Relaxed crystal structures

NaSr7Ru2O12 (R32), relaxed in r2SCAN:
{"group": "R32", "cell": {"a": 9.705, "c": 11.675}, "sites": [["Na", "3a", 0, 0, 0], ["Sr", "3b", 0, 0, 0.5], ["Sr", "9d", 0.3562, 0, 0], ["Sr", "9e", 0.6347, 0, 0.5], ["Ru", "6c", 0, 0, 0.2454], ["O", "18f", 0.1795, 0.0247, 0.8502], ["O", "18f", 0.8182, 0.9747, 0.6528]]}
